Relaxed surfaces of Zr3GaN (Cmcm)

Miller indices refer to the conventional cell with roughly a = 3.4 Å, b = 11.4 Å, c = 8.9 Å. A slab's termination, or an adsorbate's site, needn't be the most stable one. Unless it was free, the lattice is the bulk crystal's, which may come from another functional.

A (001) slab (2 Ga, 2 N and 6 Zr atoms), relaxed in RPBE with the first 5 atoms held:
10
Lattice="3.415 0 0 1.7075 5.765 0 0 0 22.122" pbc="T T F"
Zr 3.415 4.286 6.343
N 1.708 5.726 6.585
Zr 1.708 1.409 7.074
Ga 3.415 2.916 8.899
Zr 1.708 5.199 8.899
Zr 1.708 1.464 10.715
N 3.415 0.012 11.111
Zr 3.414 4.287 11.555
Zr 3.415 0.573 13.25
Ga 1.707 2.882 13.466

A (001) slab with CO added as an adsorbate (1 C, 4 Ga, 4 N, 1 O and 12 Zr atoms), relaxed in RPBE with the first 10 atoms held:
22
Lattice="1.7075 5.765 0 -6.83 0 0 0 0 22.122" pbc="T T F"
Ga -5.123 2.89 6.153
Ga -1.708 2.89 6.153
Zr -3.415 0.579 6.353
Zr 0 0.579 6.353
Zr -3.415 4.305 8.074
Zr 0 4.305 8.074
N -3.415 0 8.487
N 0 0 8.487
Zr -5.123 1.46 8.899
Zr -1.708 1.46 8.899
Zr -5.13 5.217 10.665
Zr -1.698 5.158 10.703
Ga -3.461 2.897 10.751
Ga 0.039 2.893 10.757
Zr -1.729 1.384 12.482
Zr -5.085 1.436 12.68
N 1.657 5.732 12.897
N -1.678 5.748 12.996
Zr 0.077 4.252 13.342
Zr -3.562 4.254 13.361
C -5.008 3.079 14.277
O -6.112 2.348 14.507

A (001) slab with CO added as an adsorbate (1 C, 4 Ga, 4 N, 1 O and 12 Zr atoms), relaxed in RPBE with the first 10 atoms held:
22
Lattice="1.7075 5.765 0 -6.83 0 0 0 0 22.122" pbc="T T F"
Zr -3.415 4.286 6.343
Zr 0 4.286 6.343
N -5.123 5.726 6.585
N -1.708 5.726 6.585
Zr -5.123 1.409 7.074
Zr -1.708 1.409 7.074
Ga -3.415 2.916 8.899
Ga 0 2.916 8.899
Zr -5.123 5.199 8.899
Zr -1.708 5.199 8.899
Zr -5.104 1.492 10.737
Zr -1.712 1.452 10.71
N -3.394 0 11.143
N -0.02 0.024 11.135
Zr -3.435 4.332 11.449
Zr 0.028 4.232 11.701
Zr -3.396 0.403 13.327
Zr -0.045 0.573 13.293
Ga -1.965 2.836 13.325
Ga -4.948 2.763 13.476
C 0.071 4.709 13.756
O 0.068 5.488 14.816
